Relaxed structures from a DFT study of Al on Si's site at the 30° Shockley partial in Si (Fd-3m)

They can include metastable forms and reference structures, such as a clean host or a free molecule. Learned potentials proposed many of the starting structures, and made any amorphous part.

The defect in the dipole's cell (AlSi575), relaxed in r2SCAN:
576
Lattice="20.5541 -18.8822 0.9265 19.5229 18.8822 -0.7957 0 0 15.3992" pbc="T T T"
Si 11.991 9.028 -0.319
Si 27.567 9.823 -0.265
Si 16.499 5.889 -0.151
Si 25.382 6.672 -0.178
Si 25.361 9.021 -0.186
Si 14.23 9.812 -0.201
Si 14.255 12.18 -0.178
Si 16.55 3.532 -0.086
Si 23.227 3.529 -0.075
Si 23.172 5.883 -0.127
Si 18.724 6.668 -0.124
Si 18.705 9.025 -0.138
Si 20.929 9.806 -0.135
Si 20.939 12.164 -0.105
Si 23.158 12.949 -0.133
Si 16.498 12.954 -0.114
Si 23.196 15.306 -0.065
Si 21.019 2.74 -0.049
Si 16.561 15.315 -0.039
Si 18.803 16.105 -0.017
Si 12.379 -0.412 0.14
Si 18.915 -0.398 0.08
Si 14.551 0.388 0.067
Si 21.12 0.385 0.058
Si 25.765 -2.749 0.246
Si 12.422 -2.779 0.266
Si 28.097 -6.68 0.401
Si 10.288 -6.036 0.435
Si 10.284 -3.727 0.436
Al 30.343 -3.424 0.415
Si 30.325 -5.881 0.509
Si 8.048 -6.727 0.555
Si 5.879 -2.772 0.67
Si 5.954 -0.392 0.848
Si 32.662 -2.695 0.862
Si 3.789 0.411 0.942
Si 39.553 -0.409 1.069
Si 37.361 0.395 1.123
Si 4.065 2.765 1.164
Si 6.333 3.531 1.243
Si 32.858 -0.371 1.302
Si 6.378 5.895 1.319
Si 33.116 3.603 1.435
Si 33.135 5.942 1.481
Si 8.627 6.649 1.519
Si 28.701 6.715 1.608
Si 28.688 9.053 1.631
Si 10.882 9.829 1.591
Si 9.186 -0.625 1.716
Si 10.95 2.694 1.68
Si 30.908 2.861 1.652
Si 13.136 5.878 1.68
Si 26.504 5.897 1.734
Si 15.355 9.032 1.737
Si 24.253 9.8 1.749
Si 24.351 2.743 1.849
Si 13.174 3.515 1.761
Si 26.549 3.544 1.784
Si 19.841 5.881 1.81
Si 15.366 6.669 1.759
Si 22.059 6.664 1.799
Si 22.037 9.017 1.786
Si 17.588 9.81 1.783
Si 24.254 12.149 1.774
Si 17.606 12.171 1.813
Si 19.835 12.953 1.829
Si 24.481 0.388 1.934
Si 17.679 2.744 1.862
Si 19.897 3.526 1.866
Si 19.89 15.311 1.903
Si 22.114 16.108 1.883
Si 15.596 -0.401 2.041
Si 22.274 -0.401 1.974
Si 28.827 -0.382 1.951
Si 11.246 0.368 2.037
Si 17.802 0.391 2.002
Si 17.965 -16.117 2.098
Si 20.189 -15.32 2.079
Si 20.177 -3.535 2.111
Si 15.725 -2.755 2.127
Si 22.394 -2.754 2.115
Si 20.242 -12.962 2.153
Si 15.823 -12.16 2.206
Si 22.471 -12.178 2.168
Si 15.823 -9.81 2.23
Si 22.489 -9.817 2.198
Si 18.039 -9.027 2.193
Si 24.72 -9.038 2.243
Si 18.017 -6.674 2.179
Si 24.716 -6.674 2.221
Si 13.57 -5.907 2.243
Si 20.234 -5.891 2.169
Si 13.526 -3.554 2.192
Si 26.899 -3.518 2.228
Si 11.388 -9.067 2.349
Si 26.947 -5.885 2.292
Si 9.17 -2.884 2.327
Si 29.103 -2.696 2.338
Si 30.898 0.598 2.258
Si 29.202 -9.852 2.4
Si 11.375 -6.729 2.371
Si 31.449 -6.681 2.457
Si 6.942 -5.957 2.499
Si 6.962 -3.618 2.546
Si 33.695 -5.904 2.664
Si 33.777 -3.537 2.748
Si 7.257 0.366 2.697
Si 36.033 -2.779 2.836
Si 2.719 -0.406 2.86
Si 0.527 0.399 2.914
Si 36.299 -0.42 3.046
Si 34.14 0.399 3.144
Si 7.478 2.706 3.151
Si 34.206 2.773 3.316
Si 32.029 6.714 3.425
Si 9.748 3.433 3.537
Si 29.792 3.712 3.541
Si 9.753 5.824 3.478
Si 29.789 6.021 3.543
Si 11.995 9.018 3.538
Si 11.991 6.641 3.583
Si 27.582 9.809 3.584
Si 14.317 2.736 3.728
Si 27.647 2.78 3.716
Si 16.493 5.885 3.7
Si 23.182 5.882 3.721
Si 18.719 6.666 3.726
Si 25.393 6.675 3.669
Si 18.705 9.024 3.71
Si 25.367 9.025 3.663
Si 14.231 9.813 3.653
Si 20.929 9.808 3.714
Si 14.25 12.184 3.674
Si 20.945 12.166 3.742
Si 16.495 12.952 3.743
Si 23.167 12.952 3.715
Si 27.696 0.418 3.834
Si 21.027 2.742 3.799
Si 16.543 3.526 3.766
Si 23.235 3.527 3.772
Si 16.566 15.312 3.83
Si 23.217 15.31 3.78
Si 18.8 16.105 3.847
Si 18.956 -0.396 3.917
Si 25.528 -0.399 3.907
Si 14.438 0.385 3.948
Si 21.161 0.388 3.896
Si 21.277 -16.115 3.999
Si 16.888 -15.311 4.047
Si 23.518 -15.32 4.022
Si 19.055 -2.751 4.025
Si 12.226 -0.429 4.046
Si 16.922 -12.956 4.114
Si 23.578 -12.961 4.097
Si 19.14 -12.171 4.086
Si 19.147 -9.814 4.115
Si 21.37 -9.033 4.119
Si 21.352 -6.675 4.103
Si 16.903 -5.894 4.105
Si 23.576 -5.897 4.129
Si 16.847 -3.541 4.051
Si 23.512 -3.539 4.07
Si 12.415 -2.775 4.122
Si 25.728 -2.75 4.104
Si 25.82 -12.185 4.161
Si 12.509 -9.837 4.245
Si 25.846 -9.816 4.181
Si 14.714 -9.031 4.165
Si 14.693 -6.682 4.156
Si 28.096 -6.655 4.245
Si 28.086 -9.036 4.297
Si 10.245 -5.916 4.292
Si 30.336 -5.836 4.341
Si 10.225 -3.555 4.299
Si 30.336 -3.443 4.287
Si 8.046 -6.726 4.406
Si 5.92 -2.791 4.512
Si 6.134 -0.429 4.636
Si 32.63 -2.736 4.655
Si 3.926 0.393 4.746
Si 30.937 0.606 4.713
Si 32.991 -0.405 5.029
Si 39.499 -0.408 4.961
Si 37.306 0.396 5.028
Si 4.085 2.757 5.004
Si 6.348 3.522 5.077
Si 6.387 5.891 5.16
Si 33.133 3.613 5.258
Si 33.14 5.949 5.328
Si 30.933 2.858 5.371
Si 8.632 6.649 5.363
Si 10.877 9.844 5.429
Si 10.923 2.68 5.545
Si 13.128 5.865 5.537
Si 28.697 6.72 5.506
Si 28.688 9.057 5.504
Si 13.16 3.498 5.618
Si 26.539 3.555 5.64
Si 26.497 5.905 5.595
Si 15.361 6.661 5.61
Si 22.061 6.664 5.644
Si 15.355 9.025 5.586
Si 22.036 9.017 5.634
Si 17.589 9.804 5.634
Si 24.251 9.799 5.597
Si 24.25 12.147 5.628
Si 28.985 -0.361 5.681
Si 17.683 2.745 5.707
Si 24.344 2.746 5.708
Si 19.899 3.528 5.712
Si 19.843 5.883 5.656
Si 17.61 12.165 5.661
Si 19.841 12.951 5.676
Si 22.129 16.108 5.726
Si 15.631 -0.402 5.845
Si 17.826 0.392 5.822
Si 24.444 0.39 5.827
Si 19.904 15.309 5.75
Si 20.184 -15.318 5.937
Si 22.247 -0.401 5.853
Si 17.958 -16.116 5.959
Si 20.239 -12.96 6.006
Si 22.468 -12.172 6.022
Si 22.489 -9.812 6.048
Si 18.039 -9.027 6.045
Si 18.014 -6.674 6.034
Si 20.23 -5.892 6.022
Si 13.532 -3.557 6.04
Si 20.168 -3.536 5.967
Si 15.728 -2.756 5.968
Si 22.381 -2.755 5.973
Si 11.09 0.348 5.987
Si 15.827 -12.156 6.052
Si 15.823 -9.808 6.081
Si 24.723 -9.031 6.094
Si 24.717 -6.667 6.069
Si 13.576 -5.91 6.085
Si 26.953 -5.877 6.143
Si 26.918 -3.508 6.056
Si 29.159 -2.694 6.138
Si 29.203 -9.85 6.249
Si 11.388 -9.07 6.174
Si 11.379 -6.733 6.172
Si 31.443 -6.653 6.312
Si 9.145 -2.873 6.305
Si 6.936 -5.959 6.353
Si 6.945 -3.622 6.424
Si 33.689 -5.896 6.52
Si 33.728 -3.526 6.604
Si 35.994 -2.767 6.678
Si 2.783 -0.404 6.658
Si 0.589 0.4 6.726
Si 7.093 0.396 6.65
Si 36.155 -0.402 6.936
Si 9.143 -0.621 6.96
Si 33.944 0.417 7.047
Si 7.449 2.726 7.021
Si 34.159 2.779 7.169
Si 9.746 5.832 7.331
Si 32.03 6.715 7.274
Si 9.733 3.443 7.393
Si 29.852 3.543 7.376
Si 29.831 5.903 7.385
Si 11.985 6.651 7.429
Si 11.991 9.032 7.382
Si 27.567 9.824 7.434
Si 16.499 5.889 7.549
Si 25.379 6.678 7.521
Si 25.36 9.025 7.513
Si 14.231 9.813 7.499
Si 14.255 12.181 7.521
Si 27.853 0.418 7.623
Si 14.332 2.732 7.574
Si 27.66 2.765 7.551
Si 16.551 3.531 7.614
Si 23.224 3.531 7.624
Si 23.171 5.884 7.572
Si 18.725 6.667 7.576
Si 18.707 9.024 7.562
Si 20.93 9.806 7.565
Si 20.94 12.163 7.595
Si 23.16 12.949 7.567
Si 16.499 12.954 7.585
Si 23.201 15.306 7.635
Si 25.638 -0.396 7.724
Si 21.016 2.742 7.65
Si 16.559 15.314 7.662
Si 18.802 16.106 7.684
Si 21.292 -16.114 7.842
Si 12.38 -0.412 7.84
Si 18.911 -0.398 7.779
Si 14.552 0.386 7.767
Si 21.115 0.387 7.756
Si 16.861 -15.32 7.901
Si 23.531 -15.322 7.862
Si 23.584 -12.962 7.941
Si 19.132 -12.175 7.938
Si 16.834 -3.539 7.904
Si 23.53 -3.534 7.909
Si 19.039 -2.752 7.877
Si 25.758 -2.747 7.946
Si 16.91 -12.961 7.965
Si 25.826 -12.19 8.006
Si 19.147 -9.817 7.965
Si 25.848 -9.82 8.03
Si 14.707 -9.035 8.016
Si 21.371 -9.032 7.969
Si 14.682 -6.685 8.009
Si 21.356 -6.674 7.952
Si 16.892 -5.893 7.957
Si 23.583 -5.893 7.979
Si 12.422 -2.78 7.965
Si 12.493 -9.821 8.096
Si 28.086 -9.037 8.148
Si 28.09 -6.655 8.1
Si 10.289 -6.036 8.135
Si 10.284 -3.727 8.135
Si 30.326 -3.441 8.138
Si 30.326 -5.834 8.204
Si 8.048 -6.726 8.254
Si 5.883 -2.772 8.37
Si 32.598 -2.719 8.534
Si 5.956 -0.391 8.548
Si 3.791 0.412 8.642
Si 39.553 -0.408 8.769
Si 37.36 0.395 8.824
Si 4.067 2.766 8.864
Si 6.334 3.532 8.943
Si 32.821 -0.378 8.987
Si 6.379 5.897 9.019
Si 33.115 3.605 9.135
Si 33.134 5.944 9.181
Si 8.628 6.651 9.218
Si 30.906 2.872 9.349
Si 28.7 6.717 9.307
Si 28.688 9.055 9.33
Si 10.877 9.844 9.28
Si 9.187 -0.625 9.416
Si 10.95 2.694 9.379
Si 13.138 5.875 9.377
Si 26.502 5.903 9.431
Si 15.356 9.033 9.437
Si 24.253 9.801 9.45
Si 24.348 2.745 9.546
Si 13.175 3.513 9.459
Si 26.544 3.552 9.477
Si 19.842 5.882 9.51
Si 15.367 6.669 9.458
Si 22.059 6.664 9.499
Si 22.037 9.017 9.487
Si 17.589 9.81 9.482
Si 24.254 12.15 9.475
Si 17.606 12.17 9.513
Si 19.836 12.953 9.527
Si 28.828 -0.378 9.634
Si 24.474 0.39 9.63
Si 17.679 2.744 9.562
Si 19.896 3.526 9.566
Si 19.896 15.311 9.599
Si 22.119 16.108 9.58
Si 15.596 -0.401 9.741
Si 22.269 -0.399 9.67
Si 11.247 0.368 9.737
Si 17.801 0.391 9.702
Si 17.965 -16.117 9.798
Si 20.19 -15.32 9.779
Si 20.171 -3.536 9.807
Si 15.723 -2.756 9.829
Si 22.385 -2.754 9.809
Si 20.242 -12.962 9.852
Si 15.822 -12.16 9.906
Si 22.471 -12.178 9.868
Si 15.822 -9.81 9.93
Si 22.489 -9.817 9.897
Si 18.038 -9.028 9.893
Si 24.721 -9.038 9.944
Si 18.016 -6.674 9.879
Si 24.711 -6.675 9.92
Si 13.57 -5.907 9.943
Si 20.233 -5.891 9.868
Si 13.525 -3.553 9.893
Si 26.901 -3.523 9.913
Si 11.387 -9.066 10.049
Si 26.943 -5.887 10
Si 9.172 -2.884 10.028
Si 29.13 -2.707 9.988
Si 30.889 0.613 9.962
Si 29.202 -9.848 10.102
Si 11.375 -6.728 10.071
Si 31.446 -6.654 10.169
Si 6.943 -5.957 10.199
Si 6.964 -3.618 10.246
Si 33.697 -5.903 10.366
Si 7.259 0.366 10.397
Si 33.739 -3.537 10.45
Si 36.011 -2.775 10.52
Si 2.72 -0.406 10.558
Si 0.528 0.399 10.613
Si 36.288 -0.421 10.742
Si 34.119 0.377 10.842
Si 7.479 2.706 10.851
Si 34.198 2.759 11.012
Si 32.028 6.715 11.124
Si 9.748 3.433 11.236
Si 29.791 3.715 11.241
Si 9.753 5.824 11.176
Si 29.787 6.023 11.242
Si 11.996 9.018 11.226
Si 11.991 6.641 11.274
Si 27.582 9.809 11.284
Si 14.318 2.735 11.427
Si 27.644 2.782 11.4
Si 16.493 5.885 11.399
Si 23.182 5.882 11.42
Si 18.719 6.666 11.426
Si 25.393 6.674 11.369
Si 18.705 9.025 11.41
Si 25.368 9.024 11.363
Si 14.23 9.816 11.351
Si 20.929 9.808 11.414
Si 14.248 12.188 11.382
Si 20.945 12.166 11.442
Si 16.494 12.955 11.44
Si 23.167 12.952 11.415
Si 27.682 0.423 11.516
Si 21.027 2.742 11.499
Si 16.543 3.526 11.466
Si 23.236 3.527 11.472
Si 16.563 15.315 11.514
Si 23.218 15.31 11.48
Si 18.798 16.106 11.534
Si 18.956 -0.396 11.617
Si 25.518 -0.398 11.601
Si 14.439 0.385 11.648
Si 21.161 0.388 11.596
Si 21.278 -16.115 11.698
Si 16.881 -15.318 11.746
Si 23.519 -15.32 11.721
Si 19.056 -2.751 11.726
Si 12.226 -0.429 11.747
Si 16.918 -12.96 11.813
Si 23.578 -12.961 11.796
Si 19.137 -12.174 11.786
Si 19.146 -9.816 11.814
Si 21.369 -9.034 11.818
Si 21.352 -6.676 11.802
Si 16.904 -5.894 11.805
Si 23.577 -5.898 11.831
Si 16.848 -3.54 11.752
Si 23.511 -3.54 11.753
Si 12.415 -2.775 11.823
Si 25.724 -2.749 11.793
Si 25.819 -12.185 11.861
Si 12.509 -9.835 11.944
Si 25.846 -9.817 11.883
Si 14.714 -9.031 11.865
Si 14.693 -6.681 11.856
Si 28.086 -9.036 12
Si 28.094 -6.656 11.952
Si 10.245 -5.916 11.993
Si 10.225 -3.555 12
Si 30.324 -3.441 11.976
Si 8.046 -6.727 12.107
Si 30.332 -5.834 12.06
Si 5.92 -2.791 12.212
Si 6.134 -0.429 12.335
Si 32.617 -2.741 12.374
Si 3.926 0.392 12.445
Si 30.926 0.607 12.418
Si 32.977 -0.409 12.74
Si 39.495 -0.408 12.656
Si 37.3 0.395 12.725
Si 4.085 2.756 12.703
Si 6.347 3.52 12.776
Si 6.386 5.888 12.86
Si 33.131 3.612 12.955
Si 33.14 5.948 13.025
Si 30.931 2.859 13.072
Si 8.631 6.647 13.062
Si 10.883 9.831 13.118
Si 10.922 2.68 13.245
Si 13.127 5.868 13.233
Si 28.698 6.718 13.207
Si 28.688 9.056 13.205
Si 13.159 3.5 13.316
Si 26.543 3.546 13.337
Si 26.499 5.898 13.293
Si 15.36 6.661 13.309
Si 22.061 6.663 13.344
Si 15.353 9.026 13.285
Si 22.036 9.017 13.334
Si 17.587 9.806 13.332
Si 24.252 9.797 13.298
Si 24.249 12.146 13.328
Si 28.954 -0.348 13.354
Si 17.684 2.745 13.407
Si 24.345 2.744 13.407
Si 19.9 3.527 13.413
Si 19.844 5.882 13.356
Si 17.609 12.167 13.36
Si 19.84 12.952 13.374
Si 19.898 15.31 13.444
Si 22.125 16.108 13.423
Si 15.632 -0.401 13.545
Si 17.828 0.392 13.523
Si 24.446 0.389 13.529
Si 20.182 -15.319 13.636
Si 22.249 -0.402 13.552
Si 17.955 -16.118 13.657
Si 20.238 -12.961 13.705
Si 22.466 -12.173 13.721
Si 22.489 -9.813 13.747
Si 18.04 -9.027 13.744
Si 18.015 -6.673 13.733
Si 20.232 -5.892 13.722
Si 13.533 -3.557 13.74
Si 20.175 -3.536 13.664
Si 26.904 -3.502 13.735
Si 15.73 -2.756 13.669
Si 22.391 -2.756 13.669
Si 11.09 0.349 13.687
Si 15.826 -12.156 13.751
Si 15.824 -9.807 13.78
Si 24.722 -9.032 13.795
Si 24.722 -6.666 13.77
Si 13.576 -5.91 13.785
Si 26.955 -5.874 13.85
Si 29.113 -2.656 13.79
Si 11.388 -9.07 13.874
Si 11.379 -6.733 13.872
Si 29.203 -9.853 13.951
Si 31.442 -6.678 14.023
Si 9.144 -2.874 14.005
Si 6.936 -5.96 14.053
Si 6.944 -3.622 14.125
Si 33.683 -5.892 14.226
Si 33.748 -3.519 14.321
Si 7.092 0.395 14.35
Si 36.008 -2.768 14.366
Si 2.781 -0.405 14.356
Si 0.586 0.397 14.423
Si 36.155 -0.404 14.634
Si 9.142 -0.621 14.66
Si 33.947 0.422 14.749
Si 7.449 2.725 14.721
Si 34.161 2.782 14.865
Si 9.746 5.831 15.03
Si 32.03 6.713 14.973
Si 9.732 3.443 15.092
Si 29.852 3.538 15.081
Si 29.831 5.9 15.086
Si 11.985 6.649 15.129
Si 27.856 0.412 15.328
Si 14.331 2.735 15.273
Si 27.661 2.758 15.254
Si 25.64 -0.398 15.426
Si 21.289 -16.117 15.541
Si 16.862 -15.318 15.599
Si 23.528 -15.326 15.561
Si 23.58 -12.968 15.64
Si 19.133 -12.174 15.638
Si 16.839 -3.538 15.603
Si 23.537 -3.532 15.611
Si 19.047 -2.752 15.577
Si 16.911 -12.96 15.665
Si 25.82 -12.2 15.705
Si 19.148 -9.816 15.665
Si 25.84 -9.834 15.729
Si 14.708 -9.035 15.715
Si 21.372 -9.031 15.669
Si 14.683 -6.685 15.708
Si 21.359 -6.673 15.652
Si 16.893 -5.893 15.657
Si 23.585 -5.892 15.679
Si 12.494 -9.822 15.795
Si 28.072 -9.051 15.847
